Relaxed structures from a DFT study of these cases:
- Mo(CO)6 adsorbed on a full inhibitor layer of benzotriazole (bound by benzotriazole + OH* → C6H4N3* + H2O; 2.1 per nm²) on amorphous SiO2 with 4.1 OH per nm²
- the reaction Mo(CO)6 → Mo(CO)5* + CO at a full inhibitor layer of benzotriazole (bound by benzotriazole + OH* → C6H4N3* + H2O; 2.1 per nm²) on amorphous SiO2 with 4.1 OH per nm²
- the reaction [C6H4N3]* + Mo(CO)6 → [C6H4N3]Mo(CO)5* + CO at a full inhibitor layer of benzotriazole (bound by benzotriazole + OH* → C6H4N3* + H2O; 2.1 per nm²) on amorphous SiO2 with 4.1 OH per nm²
- the reaction Mo(CO)6 → Mo(CO)5* + CO at a full inhibitor layer of benzotriazole (bound by benzotriazole + OH* → C6H4N3* + H2O; 2.1 per nm²), less one molecule per cell, on amorphous SiO2 with 4.1 OH per nm²
- Mo(CO)6 adsorbed on a full inhibitor layer of benzotriazole (bound by benzotriazole + OH* → C6H4N3* + H2O; 2.1 per nm²), less one molecule per cell, on amorphous SiO2 with 4.1 OH per nm²
- the reaction [C6H4N3]* + Mo(CO)6 → [C6H4N3]Mo(CO)5* + CO at a full inhibitor layer of benzotriazole (bound by benzotriazole + OH* → C6H4N3* + H2O; 2.1 per nm²), less one molecule per cell, on amorphous SiO2 with 4.1 OH per nm²

They can include metastable forms and reference structures, such as a clean host or a free molecule. Learned potentials proposed many of the starting structures, and made any amorphous part.

A slab (C24H21MoN9O63Si29), relaxed in r2SCAN+rVV10 with the first 34 atoms held:
147
Lattice="12.0481 0 0 -0.1842 12.0409 0 0 0 30" pbc="T T F"
H 6.495 8.504 6
H 1.397 2.37 6.221
H 5.891 4.253 6.189
H 11.44 11.547 6.236
O 0.269 11.591 6.618
O 0.771 2.226 6.933
O 8.161 3.645 7.092
H 10.633 4.226 7.212
Si 6.606 3.958 7.436
Si 6.571 8.685 7.449
Si 0.771 0.764 7.654
O 7.192 10.182 7.744
H 2.94 4.14 7.884
Si 9.444 3.98 8.027
O 5.941 2.668 8.148
O 7.549 7.546 8.092
O 5.076 8.57 8.086
O 2.237 0.405 8.21
O 6.488 5.182 8.481
O 9.145 0.083 8.704
O 11.695 0.874 8.784
O 9.067 5.368 8.81
O 3.884 10.753 8.875
O 9.703 2.679 8.951
Si 7.654 6.183 8.968
Si 7.948 10.878 9.001
Si 3.326 0.06 9.346
Si 10.2 1.178 9.301
Si 4.285 9.267 9.312
O 8.806 9.659 9.647
O 2.968 8.441 9.835
O 6.863 11.426 10.101
O 5.329 9.28 10.562
O 2.308 11.819 10.685
Si 3.007 4.298 9.332
O 3.002 5.894 9.476
O 4.467 1.164 9.653
Si 5.359 2.512 9.667
O 4.378 3.746 9.985
O 1.791 3.605 10.151
O 7.293 6.472 10.51
Si 2.852 7.026 10.585
O 6.509 2.597 10.817
O 10.355 1.123 10.901
Si 9.213 9.486 11.21
O 1.417 6.793 11.32
O 10.696 10.015 11.495
O 11.724 3.322 11.566
O 4.138 7.038 11.588
O 8.999 3.197 11.735
Si 1.298 3.322 11.673
O 9.029 7.967 11.712
Si 7.114 11.478 11.715
Si 10.426 2.414 11.888
Si 7.676 7.106 11.931
Si 4.975 8.406 11.922
Si 7.588 2.423 12.02
Si 2.01 0.295 12.138
O 7.966 0.852 12.073
O 8.184 10.348 12.088
O 1.954 1.925 12.193
O 0.339 11.795 12.386
O 6.417 7.961 12.524
O 1.75 4.571 12.646
O 5.883 11.27 12.742
Si 1.233 6.11 12.786
Si 11.402 10.612 12.822
O 3.985 9.254 12.875
O 8.043 5.949 12.989
O 2.78 11.641 13.25
O 10.644 1.884 13.378
O 0.171 9.342 13.414
O 7.091 2.752 13.523
O 11.785 6.042 13.458
O 1.959 7.216 13.745
O 10.321 11.294 13.841
Si 3.382 10.308 13.954
Si 10.273 0.751 14.438
Si 1.161 8.501 14.385
Si 5.997 11.258 14.4
Si 8.544 5.785 14.497
O 8.949 4.275 14.787
O 6.306 0.718 14.924
Si 7.385 1.918 14.921
O 9.755 6.781 14.932
O 2.273 9.549 14.88
O 4.571 10.722 14.938
O 8.833 1.129 15.027
Si 11.34 6.517 14.95
H 7.203 9.414 15.037
O 7.216 10.384 14.964
N 0.612 1.636 15.299
N 7.183 6.32 15.513
O 0.15 7.791 15.461
N 11.581 0.915 15.643
H 3.339 2.328 15.601
H 9.499 4.193 15.624
N 6.914 7.591 15.812
N 6.278 5.427 15.908
H 6.822 3.713 16.125
O 9.763 9.505 16.113
C 1.551 1.226 16.166
O 7.117 2.784 16.24
N 11.652 5.249 16.171
C 2.904 1.599 16.275
C 5.337 6.162 16.527
C 5.741 7.524 16.478
N 11.742 0.059 16.658
N 10.682 4.492 16.713
N 0.808 5.103 16.712
C 0.978 0.241 17.02
H 5.256 9.57 17.036
H 3.82 4.738 17.125
C 4.137 5.772 17.138
C 4.962 8.532 17.072
C 3.645 0.966 17.242
C 9.632 9.173 17.191
H 4.699 1.2 17.34
C 11.302 3.8 17.68
C 0.622 4.191 17.685
C 3.387 6.771 17.706
C 3.799 8.128 17.679
C 1.568 11.659 18.017
H 3.157 8.873 18.135
C 2.888 12.033 18.104
H 2.443 6.529 18.172
O 8.033 5.793 18.364
H 9.752 2.563 18.566
C 10.792 2.863 18.594
C 1.516 3.661 18.634
C 8.506 6.804 18.606
H 2.556 3.952 18.664
H 1.141 10.913 18.674
H 3.526 11.569 18.848
O 0.216 7.141 19.075
C 11.235 7.638 19.088
Mo 9.414 8.567 19.16
C 7.621 9.571 19.264
O 6.652 10.17 19.346
C 11.682 2.364 19.509
C 0.999 2.76 19.53
C 10.355 10.261 19.809
H 11.346 1.64 20.238
O 10.897 11.177 20.227
H 1.649 2.324 20.278
C 9.204 7.986 21.109
O 9.083 7.662 22.198

A slab (C24H21MoN9O63Si29), relaxed in r2SCAN+rVV10 with the first 34 atoms held:
147
Lattice="12.0481 0 0 -0.1842 12.0409 0 0 0 30" pbc="T T F"
H 6.495 8.504 6
H 1.397 2.37 6.221
H 5.891 4.253 6.189
H 11.44 11.547 6.236
O 0.269 11.591 6.618
O 0.771 2.226 6.933
O 8.161 3.645 7.092
H 10.633 4.226 7.212
Si 6.606 3.958 7.436
Si 6.571 8.685 7.449
Si 0.771 0.764 7.654
O 7.192 10.182 7.744
H 2.94 4.14 7.884
Si 9.444 3.98 8.027
O 5.941 2.668 8.148
O 7.549 7.546 8.092
O 5.076 8.57 8.086
O 2.237 0.405 8.21
O 6.488 5.182 8.481
O 9.145 0.083 8.704
O 11.695 0.874 8.784
O 9.067 5.368 8.81
O 3.884 10.753 8.875
O 9.703 2.679 8.951
Si 7.654 6.183 8.968
Si 7.948 10.878 9.001
Si 3.326 0.06 9.346
Si 10.2 1.178 9.301
Si 4.285 9.267 9.312
O 8.806 9.659 9.647
O 2.968 8.441 9.835
O 6.863 11.426 10.101
O 5.329 9.28 10.562
O 2.308 11.819 10.685
Si 3.007 4.297 9.332
O 3.001 5.893 9.477
O 4.467 1.164 9.653
Si 5.361 2.512 9.669
O 4.378 3.746 9.986
O 1.791 3.604 10.151
O 7.293 6.472 10.511
Si 2.852 7.026 10.585
O 6.509 2.597 10.822
O 10.354 1.122 10.901
Si 9.214 9.485 11.209
O 1.417 6.795 11.322
O 10.699 10.011 11.488
O 11.722 3.321 11.566
O 4.139 7.038 11.588
O 8.999 3.193 11.744
Si 1.296 3.321 11.673
O 9.03 7.965 11.712
Si 7.114 11.475 11.715
Si 10.427 2.41 11.891
Si 7.675 7.107 11.932
Si 4.974 8.407 11.922
Si 7.587 2.419 12.026
Si 2.011 0.296 12.137
O 7.966 0.849 12.074
O 8.187 10.348 12.087
O 1.953 1.925 12.194
O 0.339 11.795 12.381
O 6.416 7.964 12.522
O 1.749 4.571 12.646
O 5.883 11.265 12.742
Si 1.233 6.109 12.787
Si 11.408 10.605 12.813
O 3.982 9.254 12.873
O 8.037 5.953 12.993
O 2.778 11.642 13.252
O 10.656 1.875 13.378
O 0.185 9.337 13.397
O 7.091 2.741 13.531
O 11.784 6.044 13.456
O 1.961 7.209 13.751
O 10.328 11.281 13.836
Si 3.38 10.307 13.954
Si 10.283 0.737 14.433
Si 1.163 8.5 14.382
Si 5.998 11.247 14.4
Si 8.545 5.774 14.496
O 8.951 4.264 14.774
O 6.315 0.703 14.93
Si 7.394 1.902 14.926
Si 11.343 6.519 14.949
O 9.756 6.769 14.936
O 2.273 9.547 14.881
O 4.568 10.719 14.939
O 8.841 1.11 15.019
H 7.18 9.387 15.029
O 7.207 10.357 14.958
N 0.608 1.645 15.33
N 7.189 6.296 15.527
O 0.142 7.801 15.455
N 11.589 0.895 15.643
H 9.536 4.173 15.59
H 3.32 2.375 15.675
N 6.88 7.566 15.79
N 6.342 5.386 16.001
O 9.723 9.505 16.104
C 1.547 1.229 16.195
H 6.871 3.694 16.164
N 11.674 5.258 16.172
C 2.893 1.62 16.324
O 7.143 2.754 16.256
C 5.74 7.479 16.509
N 11.756 0.016 16.637
C 5.402 6.104 16.636
N 10.727 4.436 16.651
N 0.809 5.172 16.773
C 0.984 0.211 17.017
H 5.175 9.525 16.99
C 4.937 8.476 17.088
C 9.628 9.163 17.182
C 3.637 0.971 17.279
C 4.259 5.686 17.329
H 4.687 1.216 17.389
H 4.005 4.635 17.39
C 11.332 3.765 17.639
C 0.626 4.232 17.719
C 3.823 8.047 17.766
C 3.487 6.674 17.885
C 1.576 11.615 18.003
C 2.889 12.006 18.11
H 3.163 8.78 18.215
O 8.251 5.686 18.318
H 9.807 2.435 18.428
H 2.581 6.415 18.414
C 10.828 2.787 18.512
C 8.683 6.712 18.574
H 1.155 10.842 18.635
C 1.5 3.726 18.701
H 2.522 4.066 18.786
H 3.528 11.531 18.846
O 0.432 7.427 19.004
C 11.394 7.784 19.03
Mo 9.488 8.518 19.147
C 7.629 9.385 19.312
O 6.623 9.911 19.436
C 11.698 2.32 19.463
C 0.99 2.782 19.555
C 10.292 10.267 19.828
H 11.365 1.568 20.165
H 1.626 2.365 20.325
O 10.758 11.216 20.264
C 9.368 7.864 21.08
O 9.306 7.495 22.16

A slab (C24H21MoN9O63Si29), relaxed in r2SCAN+rVV10 with the first 34 atoms held:
147
Lattice="12.0481 0 0 -0.1842 12.0409 0 0 0 30" pbc="T T F"
H 6.495 8.504 6
H 1.397 2.37 6.221
H 5.891 4.253 6.189
H 11.44 11.547 6.236
O 0.269 11.591 6.618
O 0.771 2.226 6.933
O 8.161 3.645 7.092
H 10.633 4.226 7.212
Si 6.606 3.958 7.436
Si 6.571 8.685 7.449
Si 0.771 0.764 7.654
O 7.192 10.182 7.744
H 2.94 4.14 7.884
Si 9.444 3.98 8.027
O 5.941 2.668 8.148
O 7.549 7.546 8.092
O 5.076 8.57 8.086
O 2.237 0.405 8.21
O 6.488 5.182 8.481
O 9.145 0.083 8.704
O 11.695 0.874 8.784
O 9.067 5.368 8.81
O 3.884 10.753 8.875
O 9.703 2.679 8.951
Si 7.654 6.183 8.968
Si 7.948 10.878 9.001
Si 3.326 0.06 9.346
Si 10.2 1.178 9.301
Si 4.285 9.267 9.312
O 8.806 9.659 9.647
O 2.968 8.441 9.835
O 6.863 11.426 10.101
O 5.329 9.28 10.562
O 2.308 11.819 10.685
Si 3.007 4.297 9.332
O 3.003 5.894 9.475
O 4.467 1.164 9.653
Si 5.36 2.512 9.668
O 4.378 3.746 9.986
O 1.79 3.605 10.152
O 7.293 6.473 10.51
Si 2.852 7.026 10.584
O 6.509 2.597 10.819
O 10.355 1.122 10.901
Si 9.213 9.485 11.209
O 1.417 6.792 11.32
O 10.698 10.012 11.492
O 11.724 3.32 11.569
O 4.139 7.038 11.588
O 9 3.195 11.74
Si 1.298 3.321 11.673
O 9.03 7.966 11.712
Si 7.114 11.476 11.715
Si 10.427 2.411 11.891
Si 7.675 7.107 11.931
Si 4.974 8.407 11.922
Si 7.588 2.421 12.023
Si 2.01 0.295 12.138
O 7.966 0.85 12.074
O 8.186 10.348 12.087
O 1.955 1.925 12.193
O 0.338 11.795 12.382
O 6.416 7.962 12.523
O 1.751 4.57 12.646
O 5.883 11.267 12.742
Si 1.234 6.109 12.786
Si 11.405 10.608 12.817
O 3.983 9.253 12.874
O 8.039 5.951 12.99
O 2.779 11.641 13.251
O 10.65 1.877 13.38
O 0.18 9.339 13.405
O 7.092 2.746 13.527
O 11.785 6.042 13.456
O 1.96 7.212 13.747
O 10.326 11.286 13.84
Si 3.381 10.307 13.954
Si 10.277 0.742 14.437
Si 1.163 8.5 14.383
Si 5.997 11.252 14.4
Si 8.545 5.781 14.496
O 8.951 4.271 14.779
O 6.309 0.71 14.928
Si 7.389 1.909 14.923
Si 11.341 6.516 14.948
O 9.755 6.777 14.932
O 2.273 9.547 14.881
O 4.57 10.719 14.939
O 8.836 1.117 15.024
H 7.191 9.401 15.036
O 7.212 10.37 14.961
N 0.62 1.614 15.306
N 7.186 6.31 15.52
O 0.146 7.794 15.457
N 11.582 0.904 15.647
H 3.35 2.288 15.625
H 9.513 4.185 15.61
N 6.897 7.58 15.804
N 6.307 5.406 15.946
H 6.844 3.703 16.141
O 9.745 9.505 16.121
C 1.55 1.203 16.183
O 7.132 2.77 16.247
N 11.659 5.25 16.168
C 2.904 1.567 16.3
C 5.737 7.5 16.491
C 5.365 6.131 16.572
N 11.729 0.053 16.669
N 10.697 4.471 16.689
N 0.809 5.124 16.73
C 0.964 0.228 17.039
H 5.21 9.546 17.016
C 4.943 8.501 17.078
H 3.899 4.681 17.23
C 4.188 5.724 17.215
C 9.624 9.166 17.198
C 3.633 0.936 17.277
H 4.688 1.163 17.382
C 11.311 3.787 17.664
C 0.623 4.203 17.694
C 3.801 8.082 17.713
C 3.425 6.715 17.778
C 1.541 11.648 18.047
C 2.863 12.013 18.142
H 3.147 8.82 18.163
O 8.131 5.734 18.348
H 2.496 6.463 18.269
H 9.767 2.521 18.519
C 10.801 2.839 18.566
C 8.581 6.753 18.597
C 1.509 3.683 18.657
H 2.544 3.991 18.706
H 1.103 10.909 18.706
H 3.491 11.551 18.895
O 0.297 7.244 19.06
C 11.293 7.691 19.074
Mo 9.435 8.54 19.164
C 7.61 9.486 19.288
O 6.624 10.051 19.392
C 11.684 2.354 19.497
C 0.993 2.772 19.541
C 10.315 10.258 19.834
H 11.347 1.624 20.22
H 1.637 2.345 20.3
O 10.817 11.192 20.262
C 9.253 7.919 21.104
O 9.154 7.573 22.188

A slab (C18H21N9O57Si29), relaxed in r2SCAN+rVV10 with the first 34 atoms held:
134
Lattice="12.0481 0 0 -0.1842 12.0409 0 0 0 27.5" pbc="T T F"
H 6.495 8.504 6
H 1.397 2.37 6.221
H 5.891 4.253 6.189
H 11.44 11.547 6.235
O 0.269 11.591 6.618
O 0.771 2.226 6.933
O 8.161 3.645 7.092
H 10.633 4.226 7.212
Si 6.606 3.958 7.436
Si 6.571 8.685 7.449
Si 0.771 0.764 7.654
O 7.192 10.182 7.743
H 2.94 4.14 7.884
Si 9.444 3.98 8.027
O 5.941 2.668 8.148
O 7.549 7.546 8.092
O 5.076 8.57 8.086
O 2.237 0.405 8.21
O 6.488 5.182 8.481
O 9.145 0.083 8.704
O 11.695 0.874 8.784
O 9.067 5.368 8.81
O 3.884 10.753 8.875
O 9.703 2.679 8.951
Si 7.654 6.183 8.968
Si 7.948 10.878 9
Si 3.326 0.06 9.347
Si 10.2 1.178 9.301
Si 4.285 9.267 9.312
O 8.806 9.659 9.647
O 2.968 8.441 9.835
O 6.863 11.426 10.101
O 5.329 9.28 10.562
O 2.308 11.819 10.685
Si 3.006 4.298 9.333
O 2.992 5.893 9.484
O 4.465 1.166 9.654
Si 5.359 2.514 9.668
O 4.379 3.749 9.985
O 1.793 3.601 10.154
O 7.298 6.471 10.514
Si 2.849 7.029 10.592
O 6.505 2.597 10.823
O 10.356 1.122 10.898
Si 9.22 9.486 11.208
O 1.417 6.8 11.338
O 10.706 10.011 11.489
O 11.723 3.326 11.566
O 4.138 7.04 11.591
O 8.998 3.199 11.731
Si 1.297 3.323 11.676
O 9.032 7.967 11.713
Si 7.12 11.477 11.714
Si 10.425 2.416 11.881
Si 7.676 7.112 11.935
Si 4.974 8.41 11.922
Si 7.589 2.421 12.023
Si 2.015 0.296 12.14
O 7.97 0.851 12.071
O 8.196 10.353 12.085
O 1.952 1.925 12.198
O 0.342 11.798 12.396
O 6.417 7.971 12.522
O 1.751 4.571 12.651
O 5.893 11.263 12.743
Si 1.236 6.11 12.802
Si 11.414 10.601 12.817
O 3.985 9.258 12.872
O 8.027 5.969 13.011
O 2.787 11.647 13.254
O 10.646 1.868 13.362
O 0.201 9.334 13.39
O 7.103 2.74 13.531
O 11.794 6.039 13.488
O 1.969 7.208 13.766
O 10.329 11.265 13.848
Si 3.393 10.313 13.956
Si 10.298 0.733 14.425
Si 1.175 8.506 14.387
Si 6.021 11.241 14.4
Si 8.553 5.783 14.507
O 8.96 4.269 14.759
O 6.346 0.696 14.931
Si 7.415 1.904 14.925
O 9.761 6.782 14.943
O 2.287 9.552 14.884
O 4.588 10.719 14.939
O 8.87 1.126 15.037
Si 11.348 6.538 14.975
H 7.225 9.39 15.039
O 7.239 10.358 14.951
N 0.585 1.781 15.307
H 9.581 4.156 15.546
O 0.148 7.823 15.463
N 11.653 0.905 15.577
H 3.231 2.725 15.641
N 7.214 6.301 15.567
N 6.943 7.579 15.823
N 6.337 5.416 16.042
C 1.587 1.382 16.107
C 2.896 1.884 16.236
O 7.148 2.763 16.25
H 6.859 3.697 16.157
N 11.676 5.292 16.221
C 5.804 7.531 16.543
N 11.751 12.002 16.479
N 10.774 4.372 16.592
C 5.415 6.17 16.668
C 1.149 0.247 16.847
N 0.773 5.264 16.896
H 5.347 9.597 17.043
C 3.723 1.235 17.119
C 5.049 8.562 17.127
H 4.751 1.564 17.226
C 4.236 5.805 17.336
H 3.923 4.77 17.388
C 11.369 3.69 17.578
C 0.61 4.256 17.774
C 3.905 8.184 17.783
C 1.823 11.652 17.763
C 3.278 0.119 17.878
C 3.497 6.828 17.877
H 9.93 2.17 18.163
H 3.277 8.945 18.23
C 10.907 2.603 18.339
H 1.489 10.793 18.333
H 2.562 6.607 18.373
H 3.795 11.692 18.56
C 1.47 3.75 18.767
H 2.451 4.171 18.94
C 11.768 2.123 19.291
C 1.005 2.692 19.506
H 11.471 1.276 19.897
H 1.636 2.262 20.273

A slab (C18H21N9O57Si29), relaxed in r2SCAN+rVV10 with the first 34 atoms held:
134
Lattice="12.0481 0 0 -0.1842 12.0409 0 0 0 27.5" pbc="T T F"
H 6.495 8.504 6
H 1.397 2.37 6.221
H 5.891 4.253 6.189
H 11.44 11.547 6.235
O 0.269 11.591 6.618
O 0.771 2.226 6.933
O 8.161 3.645 7.092
H 10.633 4.226 7.212
Si 6.606 3.958 7.436
Si 6.571 8.685 7.449
Si 0.771 0.764 7.654
O 7.192 10.182 7.743
H 2.94 4.14 7.884
Si 9.444 3.98 8.027
O 5.941 2.668 8.148
O 7.549 7.546 8.092
O 5.076 8.57 8.086
O 2.237 0.405 8.21
O 6.488 5.182 8.481
O 9.145 0.083 8.704
O 11.695 0.874 8.784
O 9.067 5.368 8.81
O 3.884 10.753 8.875
O 9.703 2.679 8.951
Si 7.654 6.183 8.968
Si 7.948 10.878 9
Si 3.326 0.06 9.347
Si 10.2 1.178 9.301
Si 4.285 9.267 9.312
O 8.806 9.659 9.647
O 2.968 8.441 9.835
O 6.863 11.426 10.101
O 5.329 9.28 10.562
O 2.308 11.819 10.685
Si 3.006 4.298 9.333
O 2.99 5.893 9.485
O 4.465 1.166 9.654
Si 5.36 2.514 9.669
O 4.379 3.75 9.984
O 1.793 3.6 10.154
O 7.298 6.47 10.514
Si 2.848 7.029 10.592
O 6.505 2.596 10.825
O 10.356 1.122 10.898
Si 9.221 9.484 11.207
O 1.417 6.801 11.338
O 10.707 10.008 11.487
O 11.722 3.326 11.563
O 4.138 7.04 11.591
O 8.998 3.197 11.733
Si 1.296 3.323 11.675
O 9.032 7.966 11.712
Si 7.12 11.475 11.714
Si 10.425 2.415 11.881
Si 7.675 7.112 11.934
Si 4.974 8.41 11.922
Si 7.589 2.419 12.025
Si 2.015 0.296 12.139
O 7.97 0.85 12.07
O 8.198 10.353 12.084
O 1.951 1.925 12.198
O 0.343 11.797 12.394
O 6.417 7.972 12.521
O 1.748 4.571 12.65
O 5.894 11.26 12.744
Si 1.234 6.11 12.803
Si 11.415 10.599 12.814
O 3.983 9.259 12.871
O 8.025 5.97 13.012
O 2.787 11.647 13.255
O 10.65 1.867 13.361
O 0.203 9.333 13.388
O 7.105 2.735 13.535
O 11.792 6.04 13.488
O 1.969 7.207 13.767
O 10.329 11.262 13.844
Si 3.393 10.313 13.956
Si 10.303 0.731 14.423
Si 1.175 8.506 14.388
Si 6.024 11.233 14.401
Si 8.55 5.786 14.509
O 8.953 4.272 14.767
O 6.356 0.686 14.933
Si 7.419 1.898 14.928
O 9.759 6.784 14.944
O 2.287 9.552 14.884
O 7.236 10.341 14.947
O 4.588 10.717 14.939
O 8.877 1.124 15.039
Si 11.346 6.539 14.975
H 7.211 9.373 15.049
N 0.595 1.772 15.304
O 0.147 7.824 15.463
N 11.662 0.896 15.571
H 3.24 2.716 15.646
H 9.579 4.161 15.552
N 7.209 6.303 15.569
N 6.919 7.579 15.816
C 1.596 1.371 16.104
N 6.351 5.409 16.06
C 2.904 1.872 16.237
H 6.873 3.691 16.165
N 11.674 5.292 16.219
O 7.149 2.753 16.254
C 5.787 7.519 16.546
N 11.759 11.991 16.473
N 10.771 4.371 16.588
C 5.422 6.152 16.687
C 1.156 0.235 16.842
N 0.773 5.258 16.891
H 5.293 9.581 17.028
C 3.73 1.223 17.12
C 5.017 8.541 17.126
H 4.757 1.551 17.229
H 3.967 4.731 17.437
C 4.258 5.772 17.371
C 11.369 3.682 17.568
C 0.612 4.245 17.763
C 3.887 8.148 17.797
C 1.828 11.638 17.759
C 3.283 0.105 17.877
C 3.506 6.786 17.91
H 9.929 2.161 18.148
H 3.249 8.902 18.242
C 10.907 2.591 18.323
H 1.493 10.779 18.327
H 2.58 6.553 18.419
H 3.798 11.677 18.56
C 1.474 3.73 18.75
H 2.456 4.147 18.923
C 11.771 2.102 19.268
C 1.009 2.667 19.482
H 11.475 1.25 19.868
H 1.644 2.231 20.243

A slab (C24H21MoN9O63Si29), relaxed in r2SCAN+rVV10 with the first 34 atoms held:
147
Lattice="12.0481 0 0 -0.1842 12.0409 0 0 0 30" pbc="T T F"
H 6.495 8.504 6
H 1.397 2.37 6.221
H 5.891 4.253 6.189
H 11.44 11.547 6.235
O 0.269 11.591 6.618
O 0.771 2.226 6.933
O 8.161 3.645 7.092
H 10.633 4.226 7.212
Si 6.606 3.958 7.436
Si 6.571 8.685 7.449
Si 0.771 0.764 7.654
O 7.192 10.182 7.744
H 2.94 4.14 7.884
Si 9.444 3.98 8.027
O 5.941 2.668 8.148
O 7.549 7.546 8.092
O 5.076 8.57 8.086
O 2.237 0.405 8.21
O 6.488 5.182 8.481
O 9.145 0.083 8.704
O 11.695 0.874 8.784
O 9.067 5.368 8.81
O 3.884 10.753 8.875
O 9.703 2.679 8.951
Si 7.654 6.183 8.968
Si 7.948 10.878 9.001
Si 3.326 0.06 9.346
Si 10.2 1.178 9.301
Si 4.285 9.267 9.312
O 8.806 9.659 9.647
O 2.968 8.441 9.835
O 6.863 11.426 10.101
O 5.329 9.28 10.562
O 2.308 11.819 10.685
Si 3.013 4.297 9.332
O 3.015 5.894 9.468
O 4.471 1.162 9.656
Si 5.36 2.512 9.66
O 4.382 3.744 9.99
O 1.8 3.604 10.155
O 7.286 6.471 10.506
Si 2.854 7.023 10.58
O 6.545 2.608 10.773
O 10.351 1.115 10.906
Si 9.204 9.483 11.213
O 1.416 6.781 11.302
O 10.682 10.02 11.492
O 11.741 3.3 11.579
O 4.138 7.035 11.585
Si 1.315 3.321 11.679
O 9.022 7.961 11.715
Si 7.104 11.478 11.716
O 9.035 3.178 11.779
Si 10.459 2.383 11.923
Si 7.675 7.089 11.93
Si 4.979 8.399 11.923
Si 7.599 2.434 11.989
Si 2.004 0.292 12.138
O 7.947 0.858 12.083
O 8.165 10.341 12.088
O 1.966 1.925 12.209
O 0.32 11.817 12.353
O 6.418 7.944 12.529
O 1.753 4.576 12.649
O 5.87 11.283 12.743
Si 1.225 6.114 12.777
Si 11.391 10.635 12.811
O 4.005 9.247 12.887
O 8.04 5.903 12.962
O 2.772 11.623 13.237
O 10.72 1.856 13.421
O 11.772 6.046 13.43
O 0.176 9.373 13.393
O 7.038 2.813 13.461
O 1.942 7.231 13.724
O 10.277 11.302 13.808
Si 3.373 10.299 13.951
Si 10.202 0.735 14.449
Si 1.145 8.517 14.368
Si 5.964 11.293 14.4
Si 8.54 5.803 14.479
Si 7.306 1.961 14.834
O 8.977 4.3 14.828
O 9.717 6.854 14.84
O 6.223 0.776 14.894
O 8.742 1.198 14.933
Si 11.294 6.551 14.902
O 2.272 9.54 14.876
O 4.551 10.74 14.946
O 7.216 10.474 14.98
H 7.227 9.51 15.085
O 0.113 7.815 15.422
N 7.167 6.312 15.471
N 6.121 5.483 15.614
H 9.387 4.257 15.724
N 0.438 0.331 15.761
N 11.218 0.741 15.893
H 6.663 3.84 15.865
N 6.977 7.56 15.883
O 6.983 2.924 16.113
N 11.534 5.295 16.135
O 3.26 2.515 16.199
C 5.165 6.257 16.169
H 3.359 5.041 16.325
C 5.722 7.548 16.371
N 0.719 5.012 16.548
C 3.838 5.984 16.544
C 4.167 2.57 16.895
H 2.742 11.579 16.904
C 0.848 0.18 17.032
N 10.541 4.935 16.973
C 5.018 8.565 17.027
C 9.619 9.941 17.012
N 10.751 0.854 17.139
C 3.158 7.001 17.169
H 5.472 9.525 17.202
C 3.745 8.266 17.432
H 2.13 6.836 17.463
C 1.906 11.808 17.553
C 0.537 4.427 17.746
O 8.827 9.889 17.811
C 11.805 0.494 17.893
H 3.156 9.018 17.943
C 5.663 0.475 18.029
C 11.186 4.384 18.013
Mo 5.828 2.479 18.102
O 5.337 11.389 18.205
H 2.536 4.008 18.511
C 1.47 3.967 18.695
C 5.957 4.46 18.651
C 1.996 11.705 18.919
O 6.021 5.498 19.131
C 7.485 2.066 19.218
C 10.687 3.895 19.231
C 11.915 0.36 19.289
H 9.627 3.883 19.436
H 2.932 11.393 19.368
C 4.726 2.291 19.695
C 0.896 11.984 19.775
H 11.073 0.573 19.934
O 8.341 1.72 19.898
C 0.963 3.501 19.88
C 11.614 3.471 20.145
O 4.057 2.183 20.632
H 1.645 3.144 20.641
H 1.034 11.867 20.843
H 11.28 3.1 21.106
